Relaxed structures from a DFT study of Cl on Se's site in free-standing monolayer 2H-MoSe2

They can include metastable forms and reference structures, such as a clean host or a free molecule. Learned potentials proposed many of the starting structures, and made any amorphous part.

A slab (ClMo36Se71, charge +2, net moment 1 μB), relaxed in r2SCAN+rVV10:
108
Lattice="19.822 0 0 -9.911 17.1663 0 0 0 19" pbc="T T F"
Se -0.001 1.907 7.837
Se 3.3 1.923 7.839
Se 6.606 1.909 7.841
Se 9.91 1.909 7.839
Se 13.219 1.913 7.838
Se 16.524 1.919 7.834
Se -1.66 4.759 7.835
Se 1.663 4.756 7.837
Se 4.955 4.769 7.842
Se 8.261 4.772 7.841
Se 11.564 4.767 7.839
Se 14.863 4.769 7.843
Se -3.304 7.623 7.837
Se -0.001 7.62 7.838
Se 3.308 7.626 7.842
Se 6.61 7.626 7.841
Se 9.909 7.629 7.841
Se 13.215 7.631 7.84
Se -4.96 10.489 7.839
Se -1.651 10.488 7.838
Se 1.656 10.485 7.837
Se 4.956 10.49 7.84
Se 8.262 10.491 7.84
Se 11.563 10.487 7.842
Se 6.615 13.349 7.841
Se 9.91 13.349 7.843
Se -6.611 13.354 7.84
Se -3.307 13.351 7.839
Se -0.002 13.351 7.836
Se 3.309 13.354 7.837
Se -8.272 16.207 7.839
Se -4.965 16.217 7.837
Se -1.653 16.218 7.838
Se 1.657 16.213 7.838
Se 4.963 16.217 7.841
Se 8.275 16.211 7.836
Mo 3.289 0.011 9.494
Mo 6.6 -0.001 9.497
Mo 9.915 0.001 9.497
Mo 13.218 0.008 9.497
Mo 16.539 0.009 9.493
Mo 1.653 2.862 9.497
Mo 4.956 2.864 9.505
Mo 8.258 2.865 9.5
Mo 11.564 2.86 9.499
Mo 14.872 2.86 9.503
Mo 18.165 2.864 9.493
Mo -3.303 5.719 9.503
Mo 0.004 5.702 9.493
Mo 3.303 5.719 9.505
Mo 6.605 5.719 9.502
Mo 9.915 5.721 9.501
Mo 13.211 5.725 9.501
Mo -4.951 8.58 9.499
Mo -1.655 8.577 9.497
Mo 1.651 8.576 9.497
Mo 4.961 8.582 9.5
Mo 8.258 8.586 9.501
Mo 11.561 8.579 9.501
Mo -6.609 11.448 9.5
Mo -3.307 11.44 9.497
Mo 0.006 11.441 9.495
Mo 3.304 11.447 9.498
Mo 6.61 11.441 9.5
Mo 9.913 11.443 9.502
Mo -4.959 14.309 9.498
Mo -1.654 14.309 9.496
Mo 1.654 14.303 9.495
Mo 4.965 14.305 9.498
Mo 8.262 14.311 9.505
Mo 11.56 14.302 9.505
Mo 9.911 17.163 9.496
Cl -0.005 1.908 11.058
Se 3.302 1.912 11.158
Se 6.61 1.905 11.159
Se 9.91 1.907 11.158
Se 13.215 1.909 11.16
Se 16.523 1.909 11.158
Se -1.651 4.765 11.157
Se 1.653 4.763 11.16
Se 4.957 4.77 11.166
Se 8.262 4.77 11.16
Se 11.564 4.766 11.161
Se 14.862 4.77 11.162
Se -3.302 7.628 11.161
Se -0.002 7.617 11.153
Se 3.306 7.632 11.159
Se 6.61 7.628 11.161
Se 9.909 7.629 11.161
Se 13.216 7.632 11.16
Se -4.957 10.489 11.158
Se -1.649 10.489 11.154
Se 1.654 10.486 11.157
Se 4.954 10.491 11.158
Se 8.26 10.491 11.162
Se 11.565 10.487 11.16
Se 6.609 13.348 11.16
Se 9.909 13.347 11.165
Se -6.605 13.352 11.161
Se -3.304 13.351 11.154
Se -0.001 13.351 11.154
Se 3.308 13.355 11.156
Se -8.262 16.212 11.157
Se -4.967 16.218 11.156
Se -1.652 16.216 11.155
Se 1.657 16.211 11.155
Se 4.965 16.219 11.151
Se 8.265 16.215 11.16

A slab (ClMo36Se71, charge +1), relaxed in r2SCAN+rVV10:
108
Lattice="19.822 0 0 -9.911 17.1663 0 0 0 19" pbc="T T F"
Se 0.002 1.907 7.838
Se 3.301 1.92 7.844
Se 6.605 1.91 7.846
Se 9.91 1.909 7.841
Se 13.217 1.911 7.837
Se 16.524 1.921 7.835
Se -1.661 4.759 7.836
Se 1.663 4.758 7.841
Se 4.958 4.768 7.847
Se 8.259 4.769 7.843
Se 11.562 4.77 7.839
Se 14.864 4.771 7.841
Se -3.306 7.627 7.839
Se 0 7.622 7.839
Se 3.307 7.625 7.841
Se 6.61 7.627 7.841
Se 9.911 7.629 7.841
Se 13.213 7.63 7.84
Se -4.957 10.49 7.842
Se -1.653 10.488 7.839
Se 1.653 10.487 7.837
Se 4.958 10.488 7.838
Se 8.262 10.488 7.84
Se 11.563 10.489 7.842
Se 9.914 13.348 7.845
Se -6.611 13.351 7.846
Se -3.308 13.353 7.843
Se -0.002 13.352 7.838
Se 3.307 13.352 7.835
Se 6.614 13.35 7.838
Se -8.27 16.208 7.844
Se -4.963 16.216 7.847
Se -1.656 16.215 7.842
Se 1.653 16.215 7.837
Se 4.964 16.216 7.836
Se 8.276 16.208 7.838
Mo 3.288 0.01 9.5
Mo 6.603 0.004 9.503
Mo 9.912 0.001 9.497
Mo 13.22 0.004 9.493
Mo 16.537 0.009 9.489
Mo -1.654 2.863 9.493
Mo 1.654 2.863 9.498
Mo 4.954 2.863 9.509
Mo 8.259 2.863 9.501
Mo 11.564 2.863 9.496
Mo 14.869 2.862 9.5
Mo -3.304 5.72 9.501
Mo 0 5.703 9.493
Mo 3.304 5.72 9.506
Mo 6.609 5.722 9.503
Mo 9.911 5.722 9.499
Mo 13.214 5.723 9.499
Mo -1.653 8.577 9.496
Mo 1.654 8.577 9.496
Mo 4.958 8.581 9.498
Mo 8.26 8.582 9.499
Mo 11.563 8.582 9.499
Mo 14.865 8.581 9.498
Mo -3.305 11.443 9.499
Mo 0.001 11.442 9.495
Mo 3.306 11.443 9.494
Mo 6.611 11.443 9.496
Mo 9.911 11.442 9.501
Mo 13.213 11.443 9.502
Mo -4.961 14.307 9.503
Mo -1.654 14.306 9.498
Mo 1.655 14.306 9.493
Mo 4.962 14.306 9.492
Mo 8.263 14.305 9.503
Mo 11.561 14.305 9.508
Mo -9.911 17.163 9.497
Cl -0.003 1.908 11.058
Se 3.307 13.353 11.15
Se 4.966 16.217 11.146
Se 3.301 1.911 11.162
Se 6.611 1.908 11.162
Se 9.913 1.907 11.156
Se 13.214 1.907 11.154
Se 16.52 1.91 11.153
Se -1.654 4.766 11.155
Se 1.652 4.766 11.158
Se 4.96 4.773 11.165
Se 8.262 4.769 11.16
Se 11.563 4.768 11.157
Se 14.862 4.77 11.158
Se -3.305 7.631 11.156
Se 0 7.619 11.15
Se 3.305 7.633 11.157
Se 6.609 7.631 11.158
Se 9.911 7.629 11.157
Se 13.214 7.629 11.157
Se -4.955 10.489 11.157
Se -1.65 10.488 11.154
Se 1.653 10.489 11.152
Se 4.956 10.491 11.153
Se 8.258 10.488 11.158
Se 11.563 10.487 11.159
Se -6.607 13.348 11.162
Se 6.606 13.349 11.154
Se 9.91 13.345 11.163
Se -3.304 13.352 11.157
Se 0.003 13.351 11.152
Se -8.264 16.213 11.16
Se -4.964 16.218 11.158
Se -1.651 16.213 11.157
Se 1.657 16.213 11.151
Se 8.262 16.212 11.155

A slab (ClMo36Se71, net moment 1 μB), relaxed in r2SCAN+rVV10:
108
Lattice="19.822 0 0 -9.911 17.1663 0 0 0 19" pbc="T T F"
Se 13.204 1.903 7.843
Se 16.491 1.891 7.814
Se -1.652 4.802 7.813
Se 11.559 4.769 7.849
Se 14.864 4.77 7.84
Se -3.306 7.641 7.843
Se 13.213 7.633 7.849
Se -0.007 1.911 7.87
Se 3.296 1.919 7.865
Se 6.604 1.909 7.859
Se 9.907 1.906 7.853
Se 1.664 4.754 7.868
Se 4.957 4.767 7.867
Se 8.257 4.769 7.858
Se 0.007 7.632 7.854
Se 3.306 7.623 7.867
Se 6.608 7.628 7.863
Se 9.91 7.63 7.857
Se -4.957 10.495 7.853
Se -1.65 10.494 7.854
Se 1.655 10.491 7.859
Se 4.958 10.489 7.865
Se 8.261 10.49 7.863
Se 11.562 10.492 7.858
Se 3.305 13.349 7.859
Se -6.61 13.353 7.859
Se -3.305 13.354 7.855
Se 0 13.352 7.856
Se 6.614 13.352 7.867
Se 9.913 13.351 7.866
Se -8.273 16.213 7.865
Se -4.962 16.216 7.86
Se -1.655 16.213 7.855
Se 1.65 16.21 7.854
Se 4.957 16.205 7.855
Se 8.277 16.209 7.867
Mo 18.117 2.895 9.423
Mo 3.295 0.005 9.518
Mo 6.606 0.001 9.515
Mo 9.91 -0.001 9.511
Mo 13.214 0 9.507
Mo 1.663 2.857 9.531
Mo 4.958 2.859 9.524
Mo 8.26 2.861 9.514
Mo 11.561 2.86 9.506
Mo 14.861 2.854 9.492
Mo -3.3 5.731 9.492
Mo 0.008 5.72 9.508
Mo 3.307 5.716 9.528
Mo 6.61 5.72 9.521
Mo 9.912 5.721 9.512
Mo 13.214 5.723 9.501
Mo -4.956 8.585 9.506
Mo -1.652 8.584 9.507
Mo 1.652 8.585 9.517
Mo 4.958 8.581 9.521
Mo 8.261 8.582 9.519
Mo 11.564 8.582 9.512
Mo -6.607 11.444 9.514
Mo -3.304 11.446 9.511
Mo 0 11.444 9.514
Mo 3.304 11.444 9.519
Mo 6.611 11.443 9.521
Mo 9.914 11.442 9.521
Mo -8.256 14.304 9.524
Mo -4.957 14.306 9.515
Mo -1.653 14.306 9.512
Mo 1.652 14.305 9.514
Mo 4.954 14.305 9.518
Mo 8.267 14.305 9.528
Mo -9.902 17.157 9.53
Mo 6.614 17.159 9.508
Se 16.533 1.919 11.141
Se -1.654 4.752 11.143
Se 14.873 4.765 11.147
Cl 0.099 1.849 11.187
Se 3.314 1.905 11.182
Se 6.615 1.904 11.175
Se 9.915 1.907 11.168
Se 13.218 1.91 11.161
Se 1.647 4.77 11.177
Se 4.963 4.767 11.183
Se 8.265 4.766 11.173
Se 11.569 4.767 11.164
Se -3.304 7.625 11.161
Se -0.004 7.626 11.167
Se 3.303 7.631 11.177
Se 6.611 7.628 11.177
Se 9.916 7.627 11.171
Se 13.219 7.625 11.164
Se -4.953 10.488 11.168
Se -1.653 10.488 11.167
Se 1.65 10.492 11.175
Se 4.956 10.49 11.177
Se 8.262 10.488 11.178
Se 11.568 10.486 11.173
Se -6.601 13.347 11.175
Se 9.916 13.346 11.183
Se -3.303 13.351 11.17
Se -0.001 13.352 11.17
Se 3.302 13.353 11.175
Se 6.605 13.351 11.177
Se -8.252 16.204 11.182
Se -4.958 16.214 11.171
Se -1.651 16.212 11.17
Se 1.653 16.215 11.167
Se 4.957 16.217 11.167
Se 8.255 16.215 11.177

A slab (ClMo36Se71, net moment 1 μB), relaxed in r2SCAN+rVV10:
108
Lattice="19.822 0 0 -9.911 17.1663 0 0 0 19" pbc="T T F"
Se 13.203 1.904 7.845
Se 16.489 1.892 7.815
Se -1.652 4.8 7.817
Se 14.864 4.77 7.842
Se -3.306 7.641 7.845
Se -0.007 1.912 7.872
Se 3.296 1.919 7.865
Se 6.604 1.909 7.86
Se 9.906 1.906 7.854
Se 1.663 4.756 7.868
Se 4.956 4.768 7.867
Se 8.257 4.769 7.859
Se 11.559 4.769 7.85
Se 0.007 7.632 7.856
Se 3.305 7.624 7.868
Se 6.608 7.629 7.864
Se 9.909 7.631 7.858
Se 13.212 7.633 7.85
Se -4.957 10.495 7.854
Se -1.651 10.494 7.855
Se 1.654 10.491 7.861
Se 4.957 10.49 7.866
Se 8.26 10.491 7.864
Se 11.561 10.492 7.859
Se 3.304 13.349 7.861
Se -6.611 13.354 7.86
Se -3.306 13.354 7.856
Se -0.001 13.352 7.858
Se 6.613 13.353 7.868
Se 9.912 13.352 7.868
Se -8.274 16.214 7.866
Se -4.962 16.216 7.861
Se -1.655 16.213 7.856
Se 1.649 16.21 7.855
Se 4.956 16.206 7.856
Se 8.276 16.21 7.869
Mo 18.113 2.889 9.428
Mo 3.294 0.006 9.519
Mo 6.605 0.001 9.516
Mo 9.909 0 9.512
Mo 13.213 0.001 9.509
Mo 1.666 2.859 9.531
Mo 4.958 2.86 9.525
Mo 8.259 2.861 9.515
Mo 11.56 2.861 9.508
Mo 14.86 2.854 9.494
Mo -3.301 5.731 9.494
Mo 0.009 5.721 9.51
Mo 3.307 5.717 9.529
Mo 6.61 5.721 9.522
Mo 9.912 5.721 9.513
Mo 13.213 5.723 9.503
Mo -4.957 8.585 9.508
Mo -1.653 8.584 9.509
Mo 1.651 8.586 9.519
Mo 4.957 8.581 9.522
Mo 8.26 8.583 9.519
Mo 11.564 8.583 9.513
Mo -6.608 11.444 9.515
Mo -3.305 11.446 9.512
Mo 0 11.444 9.515
Mo 3.303 11.445 9.52
Mo 6.61 11.444 9.522
Mo 9.913 11.443 9.522
Mo -8.257 14.304 9.525
Mo -4.958 14.306 9.516
Mo -1.654 14.306 9.513
Mo 1.651 14.305 9.515
Mo 4.953 14.305 9.519
Mo 8.265 14.306 9.529
Mo -9.903 17.158 9.532
Mo 6.612 17.161 9.51
Se 16.529 1.917 11.146
Se -1.656 4.751 11.143
Se 14.872 4.765 11.149
Cl 0.096 1.853 11.185
Se 3.314 1.906 11.183
Se 6.614 1.905 11.176
Se 9.914 1.907 11.169
Se 13.217 1.91 11.163
Se 1.648 4.771 11.178
Se 4.962 4.768 11.184
Se 8.265 4.767 11.174
Se 11.568 4.768 11.166
Se -3.305 7.626 11.162
Se -0.004 7.627 11.169
Se 3.303 7.632 11.178
Se 6.61 7.629 11.178
Se 9.915 7.627 11.173
Se 13.218 7.625 11.165
Se -4.954 10.488 11.169
Se -1.654 10.488 11.169
Se 1.649 10.492 11.176
Se 4.955 10.491 11.178
Se 8.261 10.489 11.178
Se 11.567 10.487 11.174
Se -6.602 13.347 11.176
Se 9.915 13.346 11.184
Se -3.304 13.352 11.171
Se -0.002 13.353 11.171
Se 3.301 13.353 11.176
Se 6.605 13.352 11.178
Se -8.253 16.205 11.183
Se -4.958 16.214 11.172
Se -1.652 16.213 11.171
Se 1.652 16.215 11.169
Se 4.956 16.217 11.169
Se 8.254 16.216 11.178

A slab (ClMo36Se71, charge +1), relaxed in HSE06:
108
Lattice="19.6876 0 0 -9.8438 17.05 0 0 0 19" pbc="T T F"
Se 0.001 1.894 7.845
Se 3.277 1.908 7.849
Se 6.561 1.898 7.85
Se 9.844 1.897 7.848
Se 13.127 1.899 7.848
Se 16.411 1.908 7.847
Se -1.65 4.726 7.847
Se 1.651 4.726 7.848
Se 8.204 4.738 7.849
Se 11.484 4.738 7.848
Se -3.284 7.575 7.848
Se 0 7.57 7.848
Se 3.285 7.574 7.848
Se 6.565 7.577 7.849
Se 9.844 7.577 7.849
Se 13.123 7.577 7.849
Se -4.924 10.418 7.848
Se -1.642 10.416 7.846
Se 1.642 10.416 7.845
Se 4.925 10.418 7.847
Se 8.205 10.417 7.848
Se 11.483 10.417 7.849
Se -6.566 13.26 7.85
Se -3.285 13.262 7.847
Se 0 13.261 7.845
Se 3.285 13.262 7.845
Se 6.568 13.26 7.848
Se -8.217 16.099 7.849
Se -4.929 16.107 7.85
Se -1.643 16.106 7.847
Se 1.643 16.106 7.846
Se 4.93 16.107 7.847
Se 8.218 16.099 7.847
Se 4.924 4.737 7.852
Se 14.764 4.738 7.851
Se 9.845 13.258 7.852
Mo 3.265 0.01 9.497
Mo 6.558 0.004 9.498
Mo 9.844 0.002 9.497
Mo 13.13 0.004 9.496
Mo 16.424 0.009 9.494
Mo -1.642 2.843 9.497
Mo 1.643 2.843 9.497
Mo 4.92 2.843 9.505
Mo 8.203 2.844 9.5
Mo 11.486 2.844 9.499
Mo 14.768 2.843 9.503
Mo -3.281 5.681 9.503
Mo 0 5.665 9.495
Mo 3.282 5.681 9.504
Mo 6.564 5.684 9.502
Mo 9.844 5.684 9.5
Mo 13.124 5.684 9.501
Mo -1.642 8.519 9.497
Mo 1.642 8.52 9.497
Mo 4.924 8.523 9.499
Mo 8.204 8.524 9.5
Mo 11.484 8.524 9.5
Mo 14.764 8.523 9.499
Mo -3.283 11.366 9.497
Mo 0 11.364 9.495
Mo 3.283 11.366 9.496
Mo 6.566 11.366 9.498
Mo 9.844 11.365 9.501
Mo 13.123 11.366 9.5
Mo -8.205 14.209 9.505
Mo -4.928 14.21 9.499
Mo -1.643 14.21 9.496
Mo 1.643 14.209 9.494
Mo 4.928 14.21 9.496
Mo 8.206 14.209 9.504
Mo -9.844 17.048 9.497
Cl 0 1.895 11.044
Se 9.845 1.895 11.149
Se 13.123 1.894 11.15
Se 16.406 1.896 11.149
Se -1.643 4.736 11.15
Se 0 7.569 11.144
Se -4.922 10.419 11.149
Se -1.64 10.418 11.146
Se 1.641 10.418 11.145
Se 4.923 10.419 11.148
Se -3.282 13.262 11.147
Se 0.001 13.261 11.144
Se 3.284 13.262 11.145
Se 6.562 13.258 11.15
Se -4.93 16.107 11.146
Se -1.642 16.103 11.147
Se 1.643 16.103 11.145
Se 4.931 16.107 11.144
Se 8.205 16.101 11.15
Se 3.281 1.897 11.151
Se 6.566 1.895 11.152
Se 1.642 4.736 11.15
Se 4.927 4.739 11.155
Se 8.205 4.737 11.152
Se 11.483 4.736 11.152
Se 14.761 4.739 11.154
Se -3.283 7.58 11.151
Se 3.283 7.581 11.15
Se 6.564 7.579 11.152
Se 9.844 7.577 11.152
Se 13.124 7.578 11.152
Se 8.203 10.417 11.152
Se 11.485 10.417 11.152
Se -6.561 13.258 11.152
Se 9.844 13.255 11.155
Se -8.205 16.101 11.151

A slab (ClMo36Se71, net moment 1 μB), relaxed in HSE06:
108
Lattice="19.6876 0 0 -9.8438 17.05 0 0 0 19" pbc="T T F"
Se 13.11 1.887 7.842
Se 16.37 1.87 7.808
Se 14.763 4.738 7.839
Se -1.638 4.781 7.807
Se -3.283 7.595 7.842
Se 13.123 7.582 7.85
Se -0.008 1.899 7.873
Se 3.269 1.907 7.876
Se 6.558 1.896 7.864
Se 9.837 1.892 7.856
Se 1.654 4.721 7.877
Se 4.922 4.736 7.872
Se 8.2 4.737 7.862
Se 11.479 4.736 7.85
Se 0.01 7.584 7.859
Se 3.284 7.573 7.873
Se 6.563 7.577 7.869
Se 9.842 7.579 7.861
Se -4.924 10.426 7.856
Se -1.639 10.425 7.857
Se 1.644 10.42 7.865
Se 4.924 10.418 7.871
Se 8.204 10.419 7.868
Se 11.482 10.421 7.862
Se -6.566 13.264 7.864
Se -3.284 13.265 7.86
Se 0 13.261 7.861
Se 3.282 13.257 7.865
Se 6.568 13.261 7.873
Se 9.844 13.26 7.871
Se -8.22 16.106 7.875
Se -4.93 16.107 7.866
Se -1.645 16.103 7.86
Se 1.637 16.098 7.857
Se 4.922 16.091 7.858
Se 8.223 16.099 7.876
Mo 17.985 2.881 9.403
Mo 3.273 0.005 9.52
Mo 6.56 0.001 9.513
Mo 9.842 -0.001 9.508
Mo 13.123 0 9.502
Mo 1.647 2.838 9.535
Mo 4.925 2.841 9.523
Mo 8.203 2.841 9.511
Mo 11.482 2.84 9.5
Mo 14.757 2.832 9.481
Mo -3.278 5.696 9.481
Mo 0.012 5.686 9.505
Mo 3.286 5.679 9.527
Mo 6.565 5.682 9.519
Mo 9.845 5.682 9.508
Mo 13.124 5.684 9.494
Mo -4.922 8.528 9.5
Mo -1.642 8.527 9.503
Mo 1.641 8.528 9.516
Mo 4.924 8.523 9.52
Mo 8.205 8.524 9.516
Mo 11.486 8.524 9.508
Mo -6.562 11.367 9.511
Mo -3.282 11.369 9.507
Mo 0 11.368 9.512
Mo 3.281 11.367 9.518
Mo 6.565 11.365 9.52
Mo 9.846 11.365 9.518
Mo -8.201 14.205 9.522
Mo -4.925 14.21 9.513
Mo -1.643 14.209 9.51
Mo 1.64 14.208 9.512
Mo 4.919 14.206 9.516
Mo 8.209 14.207 9.527
Mo -9.838 17.045 9.534
Mo 6.567 17.037 9.505
Se 13.129 1.898 11.147
Se 16.421 1.908 11.124
Se -1.646 4.719 11.125
Se 14.774 4.731 11.128
Se -3.283 7.573 11.147
Cl 0.121 1.825 11.193
Se 3.295 1.894 11.174
Se 6.57 1.892 11.166
Se 9.848 1.894 11.157
Se 1.634 4.743 11.169
Se 4.93 4.736 11.175
Se 8.211 4.734 11.163
Se 11.492 4.734 11.151
Se -0.005 7.578 11.158
Se 3.281 7.581 11.17
Se 6.567 7.577 11.169
Se 9.85 7.574 11.161
Se 13.13 7.572 11.151
Se -4.92 10.416 11.156
Se -1.643 10.418 11.157
Se 1.638 10.421 11.167
Se 4.922 10.419 11.169
Se 8.206 10.416 11.169
Se 11.49 10.414 11.162
Se -6.557 13.255 11.165
Se -3.282 13.261 11.16
Se -0.002 13.262 11.161
Se 3.278 13.263 11.167
Se 6.56 13.259 11.169
Se 9.848 13.254 11.174
Se -8.196 16.091 11.173
Se -4.923 16.103 11.164
Se -1.64 16.103 11.16
Se 1.641 16.106 11.157
Se 4.92 16.107 11.158
Se 8.195 16.105 11.169

A slab (ClMo36Se71, charge -1, net moment 2 μB), relaxed in r2SCAN+rVV10:
108
Lattice="19.822 0 0 -9.911 17.1663 0 0 0 19" pbc="T T F"
Se 3.325 1.904 7.834
Se 9.913 1.905 7.85
Se 16.502 1.9 7.833
Se -1.649 4.774 7.843
Se 1.661 4.788 7.833
Se 8.262 4.769 7.85
Se 0.002 7.638 7.847
Se 6.61 7.631 7.85
Se -1.651 10.494 7.848
Se 1.652 10.495 7.848
Se 4.955 10.492 7.85
Se -3.3 13.35 7.848
Se 3.299 13.349 7.848
Se 0 13.351 7.849
Se -8.253 16.212 7.844
Se -4.947 16.209 7.847
Se -1.648 16.21 7.848
Se 1.648 16.209 7.848
Se 4.947 16.207 7.849
Se 8.244 16.199 7.832
Se 0.01 1.911 7.869
Se 6.613 1.906 7.851
Se 13.212 1.905 7.852
Se 4.96 4.77 7.85
Se 11.565 4.768 7.85
Se 14.869 4.765 7.851
Se -3.302 7.629 7.851
Se 3.306 7.635 7.851
Se 9.913 7.63 7.851
Se 13.216 7.628 7.85
Se -4.954 10.491 7.85
Se 8.26 10.491 7.85
Se 11.563 10.491 7.85
Se 6.604 13.349 7.852
Se -6.606 13.353 7.851
Se 9.91 13.354 7.852
Mo 3.321 0.001 9.503
Mo 1.722 2.904 9.479
Mo 4.96 2.86 9.506
Mo 8.265 2.862 9.505
Mo 11.561 2.861 9.506
Mo 14.867 2.854 9.508
Mo 18.111 2.869 9.48
Mo -3.301 5.721 9.505
Mo 0.01 5.734 9.503
Mo 3.305 5.727 9.506
Mo 6.611 5.724 9.505
Mo 9.913 5.722 9.506
Mo 13.217 5.721 9.506
Mo -4.956 8.584 9.505
Mo -1.647 8.59 9.504
Mo 1.649 8.593 9.504
Mo 4.96 8.587 9.505
Mo 8.261 8.584 9.506
Mo 11.565 8.584 9.506
Mo -6.606 11.443 9.506
Mo -3.301 11.445 9.506
Mo 0 11.445 9.505
Mo 3.302 11.446 9.506
Mo 6.607 11.441 9.506
Mo 9.911 11.445 9.506
Mo -8.258 14.306 9.506
Mo -4.947 14.305 9.505
Mo -1.651 14.304 9.506
Mo 1.651 14.304 9.506
Mo 4.945 14.302 9.505
Mo 8.254 14.308 9.508
Mo 9.885 17.107 9.48
Mo -3.297 17.158 9.505
Mo 0.001 17.163 9.506
Mo 3.297 17.158 9.505
Mo 6.599 17.16 9.504
Cl 0.013 1.913 11.131
Se -1.648 4.763 11.15
Se -8.262 16.217 11.149
Se 3.315 1.907 11.161
Se 6.613 1.904 11.159
Se 9.912 1.906 11.162
Se 13.212 1.903 11.16
Se 16.512 1.899 11.166
Se 1.658 4.779 11.163
Se 4.959 4.77 11.159
Se 8.261 4.769 11.162
Se 11.565 4.768 11.162
Se 14.87 4.766 11.16
Se -3.3 7.63 11.159
Se 0.001 7.635 11.16
Se 3.304 7.635 11.159
Se 6.609 7.63 11.162
Se 9.913 7.63 11.162
Se 13.217 7.628 11.162
Se -4.954 10.491 11.161
Se -1.651 10.493 11.163
Se 1.651 10.494 11.163
Se 4.955 10.492 11.162
Se 8.26 10.492 11.162
Se 11.564 10.492 11.162
Se 3.3 13.35 11.164
Se 6.602 13.35 11.161
Se -6.605 13.353 11.159
Se -3.301 13.35 11.163
Se 0 13.351 11.162
Se 9.911 13.354 11.16
Se -4.949 16.21 11.161
Se -1.648 16.21 11.164
Se 1.649 16.209 11.164
Se 4.95 16.209 11.16
Se 8.247 16.208 11.168

A slab (ClMo36Se71, charge -1, net moment 2 μB), relaxed in r2SCAN+rVV10:
108
Lattice="19.822 0 0 -9.911 17.1663 0 0 0 19" pbc="T T F"
Se 3.332 1.891 7.76
Se 6.616 1.902 7.8
Se 9.916 1.906 7.811
Se 13.224 1.909 7.819
Se 16.531 1.919 7.825
Se 0.008 1.953 7.786
Se -1.664 4.748 7.835
Se 1.654 4.809 7.764
Se 4.958 4.771 7.794
Se 8.264 4.768 7.806
Se 11.567 4.769 7.818
Se 14.87 4.769 7.826
Se -3.302 7.627 7.823
Se -0.007 7.632 7.81
Se 3.306 7.647 7.796
Se 6.609 7.633 7.807
Se 9.914 7.632 7.816
Se 13.218 7.629 7.824
Se -4.952 10.488 7.823
Se -1.652 10.491 7.818
Se 1.65 10.494 7.811
Se 4.956 10.497 7.811
Se 8.26 10.492 7.819
Se 11.569 10.49 7.824
Se -6.601 13.345 7.812
Se -3.304 13.349 7.819
Se 9.91 13.344 7.823
Se 0 13.352 7.813
Se 3.305 13.355 7.815
Se 6.609 13.354 7.814
Se -4.969 16.206 7.813
Se -1.653 16.209 7.811
Se 1.656 16.213 7.814
Se 4.967 16.217 7.819
Se 8.289 16.219 7.845
Se -8.318 16.211 7.857
Mo 1.705 2.889 9.364
Mo 4.956 2.853 9.444
Mo 3.303 5.738 9.442
Mo 3.291 0.005 9.463
Mo 6.604 0.001 9.463
Mo 9.911 0.001 9.468
Mo 13.217 0.002 9.473
Mo 16.525 0.011 9.479
Mo -0.032 0.11 9.495
Mo 18.177 2.838 9.493
Mo 8.26 2.859 9.462
Mo 11.564 2.858 9.471
Mo 14.87 2.862 9.483
Mo -3.307 5.727 9.486
Mo -0.003 5.723 9.464
Mo 6.608 5.721 9.456
Mo 9.909 5.722 9.469
Mo 13.215 5.721 9.479
Mo -4.95 8.581 9.48
Mo -1.649 8.585 9.475
Mo 1.652 8.583 9.463
Mo 4.954 8.585 9.462
Mo 8.257 8.58 9.469
Mo 11.564 8.581 9.477
Mo -6.597 11.448 9.48
Mo -3.3 11.443 9.477
Mo 0 11.447 9.471
Mo 3.302 11.445 9.468
Mo 9.913 11.437 9.479
Mo 6.602 11.45 9.472
Mo -4.957 14.301 9.475
Mo -1.65 14.304 9.471
Mo 1.651 14.306 9.47
Mo 4.958 14.303 9.473
Mo 8.257 14.274 9.483
Mo 11.574 14.254 9.484
Se 3.28 1.917 11.098
Se 6.598 1.91 11.114
Se 9.907 1.906 11.123
Se 13.212 1.905 11.131
Se 16.506 1.903 11.147
Se 1.659 4.747 11.088
Se -1.646 4.767 11.127
Se 4.947 4.765 11.099
Se 8.252 4.766 11.119
Se 11.558 4.766 11.129
Se 14.864 4.77 11.14
Se -3.298 7.635 11.138
Se 0.006 7.625 11.124
Se 3.303 7.626 11.116
Se 6.602 7.624 11.119
Se 9.907 7.627 11.128
Se 13.215 7.629 11.134
Se -4.95 10.49 11.135
Se -1.646 10.492 11.132
Se 1.653 10.488 11.123
Se 4.952 10.488 11.123
Se 8.254 10.485 11.128
Se 11.567 10.487 11.133
Se -6.592 13.346 11.148
Se 6.599 13.347 11.138
Se 9.91 13.338 11.142
Se -3.301 13.355 11.13
Se 0.001 13.353 11.128
Se 3.302 13.351 11.125
Se -8.285 16.218 11.113
Se -4.969 16.221 11.119
Se -1.657 16.215 11.122
Se 1.651 16.213 11.125
Se 4.961 16.215 11.13
Se 8.256 16.204 11.136
Cl -0.11 1.892 11.24
